Relaxed surfaces of Nb9C6S6Na (P-31m)

Miller indices refer to the conventional cell with roughly a = 5.6 Å, c = 12.6 Å. A slab's termination, or an adsorbate's site, needn't be the most stable one. Unless it was free, the lattice is the bulk crystal's, which may come from another functional.

A (0001) slab with O added as an adsorbate (12 C, 2 Na, 18 Nb, 1 O and 12 S atoms), relaxed in r2SCAN with the first 37 atoms held:
45
Lattice="5.5456 0 0 0 9.6052 0 0 0 27.643" pbc="T T F"
Na 0.005 0 6.474
S 3.701 3.208 8.349
S 3.701 6.397 8.349
S 3.668 0 8.353
S 0.931 1.629 8.36
S 0.927 4.803 8.353
S 0.931 7.976 8.36
Nb 1.84 0 10.015
Nb 4.614 1.61 10.012
Nb 1.857 3.216 10.009
Nb 4.621 4.803 10.005
Nb 1.857 6.39 10.009
Nb 4.614 7.995 10.012
C 3.686 0 11.281
C 0.921 1.601 11.285
C 3.701 3.2 11.292
C 0.932 4.803 11.295
C 3.701 6.405 11.292
C 0.921 8.005 11.285
Nb 5.527 0 12.566
Nb 2.763 1.601 12.574
Nb 0.01 3.202 12.569
Nb 2.792 4.803 12.577
Nb 0.01 6.403 12.569
Nb 2.763 8.005 12.574
C 1.84 0 13.848
C 4.617 1.603 13.851
C 1.852 3.202 13.858
C 4.632 4.803 13.863
C 1.852 6.403 13.858
C 4.617 8.003 13.851
Nb 3.697 0 15.138
Nb 0.916 1.587 15.134
Nb 3.704 3.192 15.131
Nb 0.933 4.803 15.128
Nb 3.704 6.413 15.131
Nb 0.916 8.018 15.134
S 4.619 4.803 16.715
S 1.846 0 16.79
S 4.623 1.598 16.796
S 1.856 3.182 16.788
S 1.856 6.424 16.788
S 4.623 8.007 16.796
O 4.633 4.803 18.243
Na 1.266 4.803 18.876

A (0001) slab with O added as an adsorbate (12 C, 2 Na, 18 Nb, 1 O and 12 S atoms), relaxed in r2SCAN with the first 37 atoms held:
45
Lattice="5.5456 0 0 0 9.6052 0 0 0 27.643" pbc="T T F"
Na 0.005 0 6.474
S 3.701 3.208 8.349
S 3.701 6.397 8.349
S 3.668 0 8.353
S 0.931 1.629 8.36
S 0.927 4.803 8.353
S 0.931 7.976 8.36
Nb 1.84 0 10.015
Nb 4.614 1.61 10.012
Nb 1.857 3.216 10.009
Nb 4.621 4.803 10.005
Nb 1.857 6.39 10.009
Nb 4.614 7.995 10.012
C 3.686 0 11.281
C 0.921 1.601 11.285
C 3.701 3.2 11.292
C 0.932 4.803 11.295
C 3.701 6.405 11.292
C 0.921 8.005 11.285
Nb 5.527 0 12.566
Nb 2.763 1.601 12.574
Nb 0.01 3.202 12.569
Nb 2.792 4.803 12.577
Nb 0.01 6.403 12.569
Nb 2.763 8.005 12.574
C 1.84 0 13.848
C 4.617 1.603 13.851
C 1.852 3.202 13.858
C 4.632 4.803 13.863
C 1.852 6.403 13.858
C 4.617 8.003 13.851
Nb 3.697 0 15.138
Nb 0.916 1.587 15.134
Nb 3.704 3.192 15.131
Nb 0.933 4.803 15.128
Nb 3.704 6.413 15.131
Nb 0.916 8.018 15.134
S 1.852 0 16.735
S 4.619 1.59 16.801
S 1.845 3.172 16.787
S 4.645 4.803 16.79
S 1.845 6.433 16.787
S 4.619 8.016 16.801
O 1.858 0 18.223
Na 2.762 4.803 18.718

A (0001) slab (12 C, 2 Na, 18 Nb and 12 S atoms), relaxed in r2SCAN with the first 37 atoms held:
44
Lattice="5.5456 0 0 0 9.6052 0 0 0 27.643" pbc="T T F"
Na 0.005 0 6.474
S 3.701 3.208 8.349
S 3.701 6.397 8.349
S 3.668 0 8.353
S 0.931 1.629 8.36
S 0.927 4.803 8.353
S 0.931 7.976 8.36
Nb 1.84 0 10.015
Nb 4.614 1.61 10.012
Nb 1.857 3.216 10.009
Nb 4.621 4.803 10.005
Nb 1.857 6.39 10.009
Nb 4.614 7.995 10.012
C 3.686 0 11.281
C 0.921 1.601 11.285
C 3.701 3.2 11.292
C 0.932 4.803 11.295
C 3.701 6.405 11.292
C 0.921 8.005 11.285
Nb 5.527 0 12.566
Nb 2.763 1.601 12.574
Nb 0.01 3.202 12.569
Nb 2.792 4.803 12.577
Nb 0.01 6.403 12.569
Nb 2.763 8.005 12.574
C 1.84 0 13.848
C 4.617 1.603 13.851
C 1.852 3.202 13.858
C 4.632 4.803 13.863
C 1.852 6.403 13.858
C 4.617 8.003 13.851
Nb 3.697 0 15.138
Nb 0.916 1.587 15.134
Nb 3.704 3.192 15.131
Nb 0.933 4.803 15.128
Nb 3.704 6.413 15.131
Nb 0.916 8.018 15.134
S 1.847 0 16.789
S 4.623 1.595 16.794
S 1.86 3.173 16.784
S 4.602 4.803 16.79
S 1.86 6.432 16.784
S 4.623 8.01 16.794
Na 0.941 4.803 18.686

A (0001) slab (12 C, 2 Na, 18 Nb and 12 S atoms), relaxed in HSE06+D4 with the first 37 atoms held:
44
Lattice="5.5456 0 0 0 9.6052 0 0 0 27.643" pbc="T T F"
Na 0.005 0 6.474
S 3.701 3.208 8.349
S 3.701 6.397 8.349
S 3.668 0 8.353
S 0.931 1.629 8.36
S 0.927 4.803 8.353
S 0.931 7.976 8.36
Nb 1.84 0 10.015
Nb 4.614 1.61 10.012
Nb 1.857 3.216 10.009
Nb 4.621 4.803 10.005
Nb 1.857 6.39 10.009
Nb 4.614 7.995 10.012
C 3.686 0 11.281
C 0.921 1.601 11.285
C 3.701 3.2 11.292
C 0.932 4.803 11.295
C 3.701 6.405 11.292
C 0.921 8.005 11.285
Nb 5.527 0 12.566
Nb 2.763 1.601 12.574
Nb 0.01 3.202 12.569
Nb 2.792 4.803 12.577
Nb 0.01 6.403 12.569
Nb 2.763 8.005 12.574
C 1.84 0 13.848
C 4.617 1.603 13.851
C 1.852 3.202 13.858
C 4.632 4.803 13.863
C 1.852 6.403 13.858
C 4.617 8.003 13.851
Nb 3.697 0 15.138
Nb 0.916 1.587 15.134
Nb 3.704 3.192 15.131
Nb 0.933 4.803 15.128
Nb 3.704 6.413 15.131
Nb 0.916 8.018 15.134
S 1.847 0 16.765
S 4.618 1.595 16.769
S 1.842 3.174 16.757
S 4.65 4.803 16.762
S 1.842 6.431 16.757
S 4.618 8.01 16.769
Na 2.769 4.803 18.633

A (0001) slab with O added as an adsorbate (12 C, 2 Na, 18 Nb, 1 O and 12 S atoms), relaxed in HSE06+D4 with the first 37 atoms held:
45
Lattice="5.5456 0 0 0 9.6052 0 0 0 27.643" pbc="T T F"
Na 0.005 0 6.474
S 3.701 3.208 8.349
S 3.701 6.397 8.349
S 3.668 0 8.353
S 0.931 1.629 8.36
S 0.927 4.803 8.353
S 0.931 7.976 8.36
Nb 1.84 0 10.015
Nb 4.614 1.61 10.012
Nb 1.857 3.216 10.009
Nb 4.621 4.803 10.005
Nb 1.857 6.39 10.009
Nb 4.614 7.995 10.012
C 3.686 0 11.281
C 0.921 1.601 11.285
C 3.701 3.2 11.292
C 0.932 4.803 11.295
C 3.701 6.405 11.292
C 0.921 8.005 11.285
Nb 5.527 0 12.566
Nb 2.763 1.601 12.574
Nb 0.01 3.202 12.569
Nb 2.792 4.803 12.577
Nb 0.01 6.403 12.569
Nb 2.763 8.005 12.574
C 1.84 0 13.848
C 4.617 1.603 13.851
C 1.852 3.202 13.858
C 4.632 4.803 13.863
C 1.852 6.403 13.858
C 4.617 8.003 13.851
Nb 3.697 0 15.138
Nb 0.916 1.587 15.134
Nb 3.704 3.192 15.131
Nb 0.933 4.803 15.128
Nb 3.704 6.413 15.131
Nb 0.916 8.018 15.134
S 4.62 4.803 16.691
S 1.845 0 16.766
S 4.622 1.599 16.771
S 1.856 3.181 16.76
S 1.856 6.424 16.76
S 4.622 8.007 16.771
O 4.644 4.803 18.21
Na 1.265 4.803 18.837
